Relaxed surfaces of Fe3BO6 (Pnma)

Miller indices refer to the conventional cell with roughly a = 10.0 Å, b = 8.5 Å, c = 4.5 Å. A slab's termination, or an adsorbate's site, needn't be the most stable one. Unless it was free, the lattice is the bulk crystal's, which may come from another functional.

A (011) slab with H added as an adsorbate (8 B, 24 Fe, 1 H and 48 O atoms, net moment 1 μB), relaxed in r2SCAN+U with the first 24 atoms held:
81
Lattice="9.6494 0 0 0 10.0601 0 0 0 21.8694" pbc="T T F"
O 9.16 5.628 5.855
O 4.334 9.46 5.854
O 5.375 7.333 6.256
O 0.549 7.756 6.254
O 5.318 2.126 6.373
O 0.492 2.901 6.374
B 9.257 6.818 6.476
B 4.431 8.269 6.473
Fe 3.767 0.946 6.763
Fe 8.591 4.082 6.763
O 1.978 0.445 6.877
O 6.802 4.583 6.874
O 2.416 5.598 6.854
O 7.241 9.491 6.856
Fe 6.512 0.974 7.22
Fe 1.687 4.054 7.217
Fe 6.318 6.371 7.502
Fe 1.493 8.717 7.499
Fe 0.455 1.373 7.571
Fe 5.279 3.655 7.568
O 8.343 7.049 7.596
O 3.518 8.039 7.595
O 8.116 2.173 7.819
O 3.29 2.856 7.818
O 4.806 5.368 8.235
O 9.635 9.719 8.256
O 4.777 0.431 8.38
O 9.581 4.615 8.383
Fe 3.126 6.093 8.445
Fe 7.938 8.993 8.462
O 1.315 7.298 9.089
O 6.176 7.827 9.066
O 1.364 2.133 9.171
B 7.57 2.156 9.167
B 2.745 2.878 9.156
O 6.198 2.896 9.167
Fe 9.185 6.32 9.301
Fe 4.442 8.773 9.275
O 7.194 0.769 9.519
O 2.346 4.267 9.482
O 7.247 5.77 9.735
O 2.455 9.323 9.88
Fe 5.259 1.294 10.113
Fe 0.428 3.726 10.064
B 6.882 7.129 10.206
O 3.443 7.191 10.186
B 2.07 7.936 10.16
O 8.253 7.869 10.237
O 3.489 2.253 10.251
O 8.317 2.799 10.256
Fe 6.578 4.204 10.746
Fe 1.689 0.989 10.899
O 4.804 4.681 10.991
O 0.079 5.42 10.998
O 4.854 9.669 10.983
O 9.646 0.283 11.126
O 6.226 7.154 11.442
O 1.514 7.891 11.503
Fe 8.126 1.283 11.812
O 6.135 1.975 11.819
O 1.312 3 11.793
Fe 3.347 3.702 11.761
Fe 4.437 6.415 11.756
Fe 9.118 8.626 11.835
Fe 3.206 9.096 12.059
Fe 1.22 6.132 12.406
O 2.442 0.553 12.512
O 7.05 4.538 12.48
O 2.895 5.441 12.491
Fe 5.953 8.906 12.616
O 7.696 9.619 12.581
B 0.363 3.209 12.832
B 5.249 1.913 12.895
Fe 8.456 5.462 12.867
O 4.245 7.901 13.006
O 9.054 2.312 13.071
O 4.257 2.778 13.098
O 9.263 7.12 13.087
O 0.361 4.468 13.433
O 5.395 0.789 13.726
H 4.713 0.807 14.405

A (011) slab with H added as an adsorbate (8 B, 24 Fe, 1 H and 48 O atoms, net moment 1 μB), relaxed in r2SCAN+U with the first 24 atoms held:
81
Lattice="9.6494 0 0 0 10.0601 0 0 0 21.8694" pbc="T T F"
O 9.16 5.628 5.855
O 4.334 9.46 5.854
O 5.375 7.333 6.256
O 0.549 7.756 6.254
O 5.318 2.126 6.373
O 0.492 2.901 6.374
B 9.257 6.818 6.476
B 4.431 8.269 6.473
Fe 3.767 0.946 6.763
Fe 8.591 4.082 6.763
O 1.978 0.445 6.877
O 6.802 4.583 6.874
O 2.416 5.598 6.854
O 7.241 9.491 6.856
Fe 6.512 0.974 7.22
Fe 1.687 4.054 7.217
Fe 6.318 6.371 7.502
Fe 1.493 8.717 7.499
Fe 0.455 1.373 7.571
Fe 5.279 3.655 7.568
O 8.343 7.049 7.596
O 3.518 8.039 7.595
O 8.116 2.173 7.819
O 3.29 2.856 7.818
O 4.823 5.369 8.261
O 9.648 9.719 8.259
O 4.752 0.409 8.377
O 9.576 4.616 8.382
Fe 3.123 6.072 8.466
Fe 7.949 9.016 8.461
B 2.735 2.875 9.149
O 1.34 7.318 9.109
O 6.166 7.781 9.116
O 1.356 2.149 9.153
B 7.564 2.132 9.158
O 6.182 2.882 9.167
Fe 9.245 6.329 9.283
Fe 4.411 8.758 9.282
O 7.16 0.745 9.457
O 2.35 4.272 9.475
O 7.327 5.784 9.93
O 2.498 9.326 9.925
Fe 5.228 1.3 10.074
Fe 0.403 3.727 10.09
O 3.475 2.231 10.236
O 3.457 7.186 10.207
B 6.919 7.174 10.216
B 2.087 7.935 10.21
O 8.297 7.921 10.199
O 8.305 2.745 10.26
Fe 1.711 1.058 10.923
Fe 6.534 4.021 10.9
O 0.095 5.449 10.984
O 4.918 9.65 10.983
O 0.023 0.333 11.121
O 4.895 4.765 11.154
O 1.529 7.907 11.546
O 6.382 7.228 11.559
Fe 3.222 3.777 11.694
O 6.101 2.036 11.793
O 1.201 2.948 11.757
Fe 4.368 6.412 11.825
Fe 9.209 8.673 11.796
Fe 8.168 1.33 11.852
Fe 7.979 6.001 12.145
Fe 3.135 9.083 12.135
O 2.466 0.598 12.537
O 7.278 4.448 12.516
O 2.843 5.549 12.53
O 7.683 9.615 12.483
Fe 1.058 5.959 12.629
Fe 5.907 9.075 12.571
B 5.293 1.731 12.905
B 0.34 3.204 12.899
O 9.163 7.156 13.007
O 4.341 7.969 13.007
O 9.046 2.272 13.161
O 4.297 2.674 13.216
O 5.358 0.571 13.546
O 0.487 4.39 13.517
H 3.693 2.271 13.854

A (011) slab with H added as an adsorbate (8 B, 24 Fe, 1 H and 48 O atoms, net moment 1 μB), relaxed in r2SCAN+U with the first 24 atoms held:
81
Lattice="9.6494 0 0 0 10.0601 0 0 0 21.8694" pbc="T T F"
O 9.16 5.628 5.855
O 4.334 9.46 5.854
O 5.375 7.333 6.256
O 0.549 7.756 6.254
O 5.318 2.126 6.373
O 0.492 2.901 6.374
B 9.257 6.818 6.476
B 4.431 8.269 6.473
Fe 3.767 0.946 6.763
Fe 8.591 4.082 6.763
O 1.978 0.445 6.877
O 6.802 4.583 6.874
O 2.416 5.598 6.854
O 7.241 9.491 6.856
Fe 6.512 0.974 7.22
Fe 1.687 4.054 7.217
Fe 6.318 6.371 7.502
Fe 1.493 8.717 7.499
Fe 0.455 1.373 7.571
Fe 5.279 3.655 7.568
O 8.343 7.049 7.596
O 3.518 8.039 7.595
O 8.116 2.173 7.819
O 3.29 2.856 7.818
O 4.797 5.363 8.244
O 9.63 9.725 8.28
O 4.775 0.44 8.365
O 9.57 4.59 8.4
Fe 7.941 8.973 8.437
Fe 3.109 6.1 8.456
O 6.154 7.83 9.038
O 1.32 7.234 9.06
O 1.381 2.102 9.187
B 7.596 2.162 9.172
B 2.739 2.877 9.156
O 6.216 2.925 9.182
Fe 9.193 6.293 9.299
Fe 4.396 8.772 9.284
O 7.22 0.783 9.529
O 2.336 4.255 9.479
O 2.398 9.285 9.714
O 7.203 5.787 9.751
Fe 5.295 1.313 10.07
Fe 0.451 3.696 10.103
O 3.401 7.214 10.228
B 6.848 7.153 10.175
B 2.045 7.929 10.177
O 8.236 7.873 10.202
O 3.497 2.242 10.253
O 8.346 2.77 10.268
Fe 2.028 0.808 10.743
Fe 6.474 4.257 10.75
O 4.944 9.695 10.875
O 0.018 5.403 11.012
O 4.727 4.759 11.061
O 0.096 0.357 11.339
O 6.192 7.245 11.425
O 1.346 7.871 11.42
Fe 8.028 1.389 11.811
O 6.095 1.992 11.83
O 1.326 3.105 11.848
Fe 4.337 6.52 11.828
Fe 9.078 8.546 11.801
Fe 3.311 3.734 11.854
H 0.565 0.522 12.203
Fe 1.166 6.179 12.386
Fe 5.853 9.008 12.378
O 7.622 9.625 12.436
O 2.255 0.511 12.509
O 7.003 4.536 12.472
O 2.844 5.509 12.57
B 5.147 1.767 12.875
B 0.356 3.27 12.855
Fe 8.404 5.46 12.868
O 9.048 2.341 13.057
O 4.202 2.698 13.101
O 9.174 7.139 13.099
O 4.395 7.936 13.149
Fe 3.441 9.562 13.418
O 5.165 0.54 13.495
O 0.301 4.512 13.483

A (011) slab with H added as an adsorbate (8 B, 24 Fe, 1 H and 48 O atoms, net moment 1 μB), relaxed in r2SCAN+U with the first 24 atoms held:
81
Lattice="9.6494 0 0 0 10.0601 0 0 0 21.8694" pbc="T T F"
O 9.16 5.628 5.855
O 4.334 9.46 5.854
O 5.375 7.333 6.256
O 0.549 7.756 6.254
O 5.318 2.126 6.373
O 0.492 2.901 6.374
B 9.257 6.818 6.476
B 4.431 8.269 6.473
Fe 3.767 0.946 6.763
Fe 8.591 4.082 6.763
O 1.978 0.445 6.877
O 6.802 4.583 6.874
O 2.416 5.598 6.854
O 7.241 9.491 6.856
Fe 6.512 0.974 7.22
Fe 1.687 4.054 7.217
Fe 6.318 6.371 7.502
Fe 1.493 8.717 7.499
Fe 0.455 1.373 7.571
Fe 5.279 3.655 7.568
O 8.343 7.049 7.596
O 3.518 8.039 7.595
O 8.116 2.173 7.819
O 3.29 2.856 7.818
O 4.797 5.364 8.24
O 9.638 9.731 8.278
O 4.793 0.431 8.395
O 9.6 4.597 8.373
Fe 7.966 8.941 8.43
Fe 3.111 6.1 8.45
O 6.135 7.832 9.035
O 1.336 7.256 9.068
O 1.377 2.126 9.161
B 7.568 2.206 9.172
B 2.757 2.891 9.153
O 6.191 2.918 9.173
Fe 9.212 6.312 9.323
Fe 4.399 8.76 9.29
O 2.383 4.256 9.505
O 7.233 0.827 9.617
O 7.221 5.777 9.732
O 2.411 9.287 9.743
Fe 5.287 1.331 10.09
Fe 0.452 3.727 10.086
O 3.492 2.223 10.246
O 3.431 7.206 10.216
B 6.9 7.154 10.155
B 2.048 7.917 10.202
O 8.218 7.877 10.163
O 8.298 2.877 10.255
Fe 1.918 0.834 10.651
Fe 6.608 4.279 10.818
O 0.143 5.401 10.935
O 4.855 9.697 10.998
O 4.819 4.721 11.099
O 0.07 0.414 11.21
O 6.205 7.227 11.403
O 1.416 7.84 11.469
Fe 8.001 1.356 11.721
O 6.09 2.034 11.846
O 1.331 3.04 11.812
Fe 3.316 3.731 11.816
Fe 4.348 6.466 11.784
Fe 9.137 8.493 11.933
H 0.415 0.583 12.114
Fe 6.02 8.906 12.347
O 2.253 0.511 12.435
Fe 1.136 6.119 12.365
O 7.155 4.639 12.533
O 2.859 5.481 12.537
O 7.656 9.669 12.495
B 0.373 3.174 12.831
B 5.142 1.812 12.876
Fe 3.621 9.597 12.885
O 9.036 2.274 13.007
O 4.193 2.725 13.117
O 4.416 7.945 13.093
O 9.277 6.948 13.28
O 5.127 0.555 13.468
O 0.388 4.365 13.543
Fe 8.426 5.348 13.471

A (011) slab with H added as an adsorbate (8 B, 24 Fe, 1 H and 48 O atoms, net moment 1 μB), relaxed in r2SCAN+U with the first 24 atoms held:
81
Lattice="9.6494 0 0 0 10.0601 0 0 0 21.8694" pbc="T T F"
O 9.16 5.628 5.855
O 4.334 9.46 5.854
O 5.375 7.333 6.256
O 0.549 7.756 6.254
O 5.318 2.126 6.373
O 0.492 2.901 6.374
B 9.257 6.818 6.476
B 4.431 8.269 6.473
Fe 3.767 0.946 6.763
Fe 8.591 4.082 6.763
O 1.978 0.445 6.877
O 6.802 4.583 6.874
O 2.416 5.598 6.854
O 7.241 9.491 6.856
Fe 6.512 0.974 7.22
Fe 1.687 4.054 7.217
Fe 6.318 6.371 7.502
Fe 1.493 8.717 7.499
Fe 0.455 1.373 7.571
Fe 5.279 3.655 7.568
O 8.343 7.049 7.596
O 3.518 8.039 7.595
O 8.116 2.173 7.819
O 3.29 2.856 7.818
O 4.816 5.368 8.252
O 9.634 9.719 8.257
O 4.778 0.426 8.385
O 9.579 4.614 8.365
Fe 3.119 6.078 8.457
Fe 7.947 8.973 8.452
O 1.334 7.323 9.085
O 6.17 7.79 9.138
O 1.367 2.147 9.163
B 7.571 2.164 9.157
B 2.747 2.896 9.155
O 6.184 2.905 9.16
Fe 9.223 6.31 9.31
Fe 4.427 8.765 9.276
O 7.195 0.784 9.526
O 2.357 4.283 9.453
O 7.267 5.749 9.839
O 2.489 9.329 9.905
Fe 5.241 1.318 10.102
Fe 0.441 3.754 10.07
O 8.301 2.827 10.236
O 3.458 7.187 10.192
B 2.075 7.939 10.181
O 8.281 7.87 10.225
O 3.485 2.28 10.263
B 6.92 7.123 10.253
Fe 6.572 4.138 10.773
Fe 1.699 1.051 10.909
O 0.173 5.444 10.916
O 4.886 9.657 10.981
O 0.002 0.341 11.109
O 4.847 4.701 11.108
O 1.521 7.892 11.513
O 6.332 7.166 11.569
Fe 8.09 1.291 11.729
O 6.116 2.027 11.771
O 1.279 2.999 11.796
Fe 4.35 6.415 11.784
Fe 9.194 8.669 11.784
Fe 3.333 3.698 11.86
Fe 3.111 9.08 12.129
O 7.643 9.595 12.448
O 2.391 0.562 12.52
O 2.824 5.473 12.475
Fe 1.018 6 12.528
O 7.128 4.451 12.619
Fe 5.85 9.11 12.586
B 0.31 3.288 12.832
B 5.206 1.788 12.884
Fe 7.793 6.195 12.852
O 8.898 2.446 12.978
H 7.688 3.731 12.995
O 4.302 7.936 12.995
O 4.26 2.725 13.111
O 9.268 7.277 13.112
O 5.308 0.601 13.513
O 0.384 4.471 13.475

A (011) slab with H added as an adsorbate (8 B, 24 Fe, 1 H and 48 O atoms, net moment 1 μB), relaxed in r2SCAN+U with the first 24 atoms held:
81
Lattice="9.6494 0 0 0 10.0601 0 0 0 21.8694" pbc="T T F"
O 9.16 5.628 5.855
O 4.334 9.46 5.854
O 5.375 7.333 6.256
O 0.549 7.756 6.254
O 5.318 2.126 6.373
O 0.492 2.901 6.374
B 9.257 6.818 6.476
B 4.431 8.269 6.473
Fe 3.767 0.946 6.763
Fe 8.591 4.082 6.763
O 1.978 0.445 6.877
O 6.802 4.583 6.874
O 2.416 5.598 6.854
O 7.241 9.491 6.856
Fe 6.512 0.974 7.22
Fe 1.687 4.054 7.217
Fe 6.318 6.371 7.502
Fe 1.493 8.717 7.499
Fe 0.455 1.373 7.571
Fe 5.279 3.655 7.568
O 8.343 7.049 7.596
O 3.518 8.039 7.595
O 8.116 2.173 7.819
O 3.29 2.856 7.818
O 4.807 5.371 8.235
O 9.64 9.722 8.266
O 4.766 0.429 8.388
O 9.577 4.605 8.363
Fe 3.119 6.073 8.456
Fe 7.948 8.988 8.455
O 1.323 7.324 9.073
O 6.177 7.837 9.068
O 1.371 2.12 9.18
B 7.562 2.166 9.168
B 2.748 2.875 9.157
O 6.195 2.896 9.169
Fe 9.192 6.307 9.306
Fe 4.428 8.765 9.258
O 7.192 0.773 9.527
O 2.359 4.261 9.469
O 7.247 5.79 9.779
O 2.473 9.323 9.931
Fe 5.259 1.341 10.084
Fe 0.432 3.732 10.053
B 6.902 7.148 10.205
O 3.443 7.191 10.195
B 2.056 7.925 10.167
O 8.258 7.884 10.239
O 3.489 2.258 10.263
O 8.314 2.794 10.263
Fe 1.664 1.025 10.939
Fe 6.642 4.231 10.879
O 0.21 5.426 10.875
O 4.811 4.684 11.025
O 4.874 9.675 10.981
O 9.644 0.262 11.195
O 6.208 7.235 11.445
O 1.493 7.864 11.506
Fe 8.117 1.291 11.787
O 6.125 1.963 11.821
O 1.287 2.991 11.806
Fe 3.33 3.717 11.784
Fe 4.387 6.377 11.765
Fe 9.111 8.578 11.87
Fe 3.105 9.044 12.058
Fe 1.073 6.034 12.425
Fe 5.884 8.912 12.42
O 2.455 0.541 12.531
O 2.844 5.463 12.486
O 7.593 9.583 12.52
O 7.02 4.577 12.585
B 0.322 3.228 12.848
B 5.216 1.879 12.869
O 4.295 7.957 13.009
O 9.005 2.321 13.06
O 4.242 2.75 13.104
O 9.267 7.154 13.148
Fe 8.28 5.528 13.406
O 0.357 4.454 13.474
O 5.299 0.678 13.621
H 4.544 0.635 14.22

A (011) slab with H added as an adsorbate (8 B, 24 Fe, 1 H and 48 O atoms, net moment 1 μB), relaxed in r2SCAN+U with the first 24 atoms held:
81
Lattice="9.6494 0 0 0 10.0601 0 0 0 21.8694" pbc="T T F"
O 9.16 5.628 5.855
O 4.334 9.46 5.854
O 5.375 7.333 6.256
O 0.549 7.756 6.254
O 5.318 2.126 6.373
O 0.492 2.901 6.374
B 9.257 6.818 6.476
B 4.431 8.269 6.473
Fe 3.767 0.946 6.763
Fe 8.591 4.082 6.763
O 1.978 0.445 6.877
O 6.802 4.583 6.874
O 2.416 5.598 6.854
O 7.241 9.491 6.856
Fe 6.512 0.974 7.22
Fe 1.687 4.054 7.217
Fe 6.318 6.371 7.502
Fe 1.493 8.717 7.499
Fe 0.455 1.373 7.571
Fe 5.279 3.655 7.568
O 8.343 7.049 7.596
O 3.518 8.039 7.595
O 8.116 2.173 7.819
O 3.29 2.856 7.818
O 4.814 5.368 8.251
O 9.634 9.72 8.257
O 4.776 0.428 8.387
O 9.58 4.611 8.362
Fe 3.118 6.078 8.456
Fe 7.948 8.973 8.451
O 1.329 7.327 9.083
O 6.164 7.795 9.142
O 1.372 2.143 9.164
B 7.571 2.167 9.159
B 2.75 2.895 9.155
O 6.186 2.911 9.163
Fe 9.221 6.305 9.31
Fe 4.423 8.77 9.279
O 7.193 0.787 9.527
O 2.362 4.282 9.454
O 7.26 5.751 9.82
O 2.484 9.329 9.911
Fe 5.244 1.325 10.103
Fe 0.444 3.748 10.065
O 8.303 2.826 10.238
B 6.921 7.122 10.246
O 3.45 7.189 10.192
B 2.066 7.939 10.181
O 8.277 7.868 10.221
O 3.49 2.284 10.264
Fe 6.585 4.146 10.783
Fe 1.693 1.049 10.911
O 0.193 5.434 10.899
O 4.881 9.667 10.985
O 9.646 0.333 11.114
O 4.858 4.712 11.125
O 1.51 7.891 11.515
O 6.331 7.163 11.571
Fe 8.089 1.291 11.733
O 6.117 2.041 11.776
O 1.283 2.987 11.79
Fe 4.322 6.417 11.786
Fe 9.186 8.659 11.786
Fe 3.329 3.704 11.851
Fe 3.097 9.077 12.127
O 2.392 0.563 12.521
O 2.805 5.477 12.467
Fe 0.986 5.986 12.528
O 7.631 9.591 12.451
O 7.168 4.475 12.615
Fe 5.83 9.151 12.601
B 0.322 3.271 12.833
B 5.208 1.815 12.891
Fe 7.667 6.278 12.858
O 8.908 2.433 12.982
H 7.738 3.773 13.002
O 4.305 7.946 12.991
O 4.26 2.749 13.112
O 9.229 7.25 13.098
O 5.309 0.633 13.532
O 0.4 4.45 13.477

A (011) slab (8 B, 24 Fe and 48 O atoms), relaxed in r2SCAN+U with the first 24 atoms held:
80
Lattice="9.6494 0 0 0 10.0601 0 0 0 21.8694" pbc="T T F"
O 9.16 5.628 5.855
O 4.334 9.46 5.854
O 5.375 7.333 6.256
O 0.549 7.756 6.254
O 5.318 2.126 6.373
O 0.492 2.901 6.374
B 9.257 6.818 6.476
B 4.431 8.269 6.473
Fe 3.767 0.946 6.763
Fe 8.591 4.082 6.763
O 1.978 0.445 6.877
O 6.802 4.583 6.874
O 2.416 5.598 6.854
O 7.241 9.491 6.856
Fe 6.512 0.974 7.22
Fe 1.687 4.054 7.217
Fe 6.318 6.371 7.502
Fe 1.493 8.717 7.499
Fe 0.455 1.373 7.571
Fe 5.279 3.655 7.568
O 8.343 7.049 7.596
O 3.518 8.039 7.595
O 8.116 2.173 7.819
O 3.29 2.856 7.818
O 4.821 5.369 8.258
O 9.646 9.719 8.259
O 4.744 0.414 8.384
O 9.568 4.614 8.384
Fe 3.122 6.07 8.462
Fe 7.946 9.019 8.463
O 1.331 7.308 9.109
O 6.156 7.779 9.11
O 1.362 2.148 9.162
B 7.566 2.134 9.156
B 2.741 2.896 9.155
O 6.187 2.881 9.161
Fe 9.229 6.327 9.281
Fe 4.405 8.762 9.28
O 7.161 0.744 9.451
O 2.336 4.285 9.451
O 7.307 5.772 9.919
O 2.483 9.315 9.92
Fe 5.238 1.297 10.085
Fe 0.413 3.733 10.084
O 3.455 7.177 10.205
B 6.9 7.162 10.21
B 2.075 7.925 10.209
O 8.279 7.911 10.205
O 3.485 2.277 10.256
O 8.31 2.752 10.256
Fe 1.696 1.042 10.906
Fe 6.521 3.989 10.905
O 0.075 5.444 10.983
O 4.9 9.645 10.983
O 9.646 0.337 11.106
O 4.821 4.692 11.105
O 6.351 7.202 11.549
O 1.525 7.884 11.548
O 6.124 2.023 11.77
O 1.299 3.007 11.77
Fe 4.362 6.406 11.796
Fe 9.187 8.684 11.796
Fe 8.148 1.338 11.859
Fe 3.323 3.69 11.859
Fe 7.953 6.004 12.147
Fe 3.129 9.084 12.141
O 2.398 0.565 12.514
O 7.221 4.463 12.516
O 2.839 5.476 12.49
O 7.664 9.613 12.49
Fe 1.05 5.976 12.603
Fe 5.874 9.114 12.604
B 5.209 1.791 12.89
B 0.384 3.238 12.89
O 9.148 7.155 12.994
O 4.323 7.934 12.992
O 9.089 2.302 13.106
O 4.263 2.726 13.106
O 5.309 0.602 13.511
O 0.482 4.428 13.511
